Relaxed structures: Zr3Ti3Ge2P

One point defect at a time was put into Zr3Ti3Ge2P: Ti vacancy; Ge vacancy; B interstitial. The perfect cell has 27 atoms. Its lattice was held, and the atoms relaxed.

A neutral Ti vacancy in Zr3Ti3Ge2P (P-62m), 27-atom cell, relaxed in r2SCAN:
26
Lattice="3.4882 -6.0418 -3.7414 -6.9764 0 -3.7414 3.4882 6.0418 -3.7414" pbc="T T T"
Ti -0.816 -1.447 -9.349
Ti 1.662 -0.017 -9.349
Zr -2.118 -3.632 -7.5
Zr 1.396 -2.419 -7.482
Zr -2.789 0.021 -7.475
Zr 4.204 0.019 -7.5
P -0.044 0.076 -7.51
Zr 1.376 2.426 -7.475
Zr -2.08 3.602 -7.51
Ge -0.03 -4.031 -5.608
Ge -3.473 -2.006 -5.62
Ge 3.506 -1.99 -5.608
Ti -0.819 -1.448 -5.629
Ti 1.663 -0.015 -5.629
Ge -3.483 2.011 -5.605
Ge 3.474 2.005 -5.62
Ge 0 4.022 -5.605
Ti -0.836 1.448 -5.543
P 3.463 -5.997 -3.72
Zr 1.415 -2.451 -3.723
Zr -2.789 -0.012 -3.733
P 0.024 -0.042 -3.742
Zr 1.405 2.41 -3.733
Ti -0.826 -1.462 -1.858
Ti 1.679 -0.016 -1.858
Ti -0.835 1.447 -1.933

A neutral Ti vacancy in Zr3Ti3Ge2P (P-62m), 27-atom cell, relaxed in PBEsol:
26
Lattice="3.4663 -6.0037 -3.6889 -6.9325 0 -3.6889 3.4663 6.0037 -3.6889" pbc="T T T"
Ti -0.818 -1.447 -9.216
Ti 1.662 -0.015 -9.216
Zr -2.101 -3.609 -7.391
Zr 1.387 -2.403 -7.376
Zr -2.773 0.018 -7.371
Zr 4.176 0.015 -7.391
P -0.047 0.082 -7.413
Zr 1.371 2.411 -7.371
Zr -2.068 3.582 -7.4
Ti -0.821 -1.443 -5.559
Ti 1.66 -0.011 -5.559
Ge -0.024 -4.005 -5.528
Ge -3.456 -2 -5.541
Ge 3.481 -1.982 -5.528
Ti -0.836 1.447 -5.468
Ge -3.464 1.999 -5.527
Ge 3.46 1.993 -5.541
Ge 0.001 3.999 -5.527
P 3.439 -5.957 -3.66
Zr 1.403 -2.43 -3.673
Zr -2.769 -0.013 -3.682
P 0.024 -0.042 -3.692
Zr 1.395 2.391 -3.682
Ti -0.834 1.445 -1.904
Ti -0.822 -1.459 -1.826
Ti 1.675 -0.018 -1.826

A neutral Ge vacancy in Zr3Ti3Ge2P (P-62m), 27-atom cell, relaxed in r2SCAN:
{"group": "R3", "cell": {"a": 12.084, "c": 11.224}, "sites": [["Ge", "3a", 0, 0, 0.1684], ["Ge", "3a", 0, 0, 0.8317], ["Ge", "9b", 0.0007, 0.6669, 0.1667], ["P", "9b", 0, 0.333, 0.9999], ["Ti", "9b", 0.1597, 0.4127, 0.499], ["Ti", "9b", 0.1604, 0.414, 0.8339], ["Ti", "9b", 0.1612, 0.4161, 0.1671], ["Zr", "9b", 0.0669, 0.866, 0.0002], ["Zr", "9b", 0.0671, 0.8654, 0.6682], ["Zr", "9b", 0.0673, 0.8654, 0.3316]]}

A neutral Ge vacancy in Zr3Ti3Ge2P (P-62m), 27-atom cell, relaxed in PBEsol:
{"group": "R3", "cell": {"a": 12.007, "c": 11.067}, "sites": [["Ge", "3a", 0, 0, 0.4992], ["Ge", "3a", 0, 0, 0.8345], ["Ge", "9b", 0.0008, 0.6669, 0.8334], ["P", "9b", 0.0001, 0.3336, 0.6666], ["Ti", "9b", 0.1605, 0.4131, 0.166], ["Ti", "9b", 0.161, 0.4143, 0.5002], ["Ti", "9b", 0.1627, 0.4178, 0.8337], ["Zr", "9b", 0.0671, 0.8658, 0.3349], ["Zr", "9b", 0.0673, 0.8657, 0.9981], ["Zr", "9b", 0.0676, 0.8661, 0.667]]}

A neutral B interstitial in Zr3Ti3Ge2P (P-62m), 27-atom cell, relaxed in r2SCAN:
28
Lattice="3.4882 -6.0418 -3.7414 -6.9764 0 -3.7414 3.4882 6.0418 -3.7414" pbc="T T T"
Ti -0.833 -1.497 -9.351
Ti -0.833 1.456 -9.351
Ti 1.685 -0.021 -9.35
Zr -2.094 -3.612 -7.457
Zr 1.417 -2.439 -7.499
Zr -2.789 -0.021 -7.484
P -0.055 -0.021 -7.521
Zr 4.203 -0.021 -7.499
Zr 1.417 2.398 -7.499
Zr -2.094 3.571 -7.457
P 6.931 -0.021 -7.437
Ti 1.679 -0.021 -5.807
Ge 3.531 -2.064 -5.669
Ge 3.531 2.022 -5.669
Ge 0.028 -4.035 -5.611
Ge -3.466 -2.039 -5.556
Ti -0.835 -1.475 -5.626
Ti -0.835 1.434 -5.626
Ge -3.466 1.998 -5.556
Ge 0.028 3.994 -5.611
Ti -5.302 -0.021 -5.418
Zr 1.452 -2.383 -3.753
P -0.008 -0.021 -3.751
Zr 1.452 2.342 -3.753
Zr -2.777 -0.021 -3.716
B 1.916 -0.021 -3.743
Ti -0.818 -1.473 -1.861
Ti -0.818 1.432 -1.861

A neutral B interstitial in Zr3Ti3Ge2P (P-62m), 27-atom cell, relaxed in PBEsol:
28
Lattice="3.4663 -6.0037 -3.6889 -6.9325 0 -3.6889 3.4663 6.0037 -3.6889" pbc="T T T"
Ti -0.831 -1.5 -9.221
Ti 1.681 -0.02 -9.22
Ti -0.831 1.459 -9.221
Zr -2.084 -3.587 -7.351
Zr 1.406 -2.423 -7.395
Zr -2.762 -0.02 -7.382
P -0.057 -0.02 -7.42
Zr 4.18 -0.02 -7.396
Zr 1.406 2.383 -7.395
Zr -2.084 3.546 -7.351
P 6.881 -0.02 -7.329
Ti 1.675 -0.02 -5.743
Ge 3.504 -2.043 -5.589
Ge 3.504 2.002 -5.589
Ge 0.027 -4.01 -5.531
Ge -3.449 -2.016 -5.481
Ti -0.831 -1.472 -5.546
Ti -0.831 1.431 -5.546
Ge -3.449 1.975 -5.481
Ge 0.027 3.969 -5.531
Ti -5.263 -0.02 -5.322
Zr 1.443 -2.365 -3.701
Zr -2.753 -0.02 -3.661
P -0.008 -0.021 -3.697
B 1.916 -0.02 -3.689
Zr 1.443 2.324 -3.701
Ti -0.814 -1.471 -1.834
Ti -0.814 1.43 -1.834
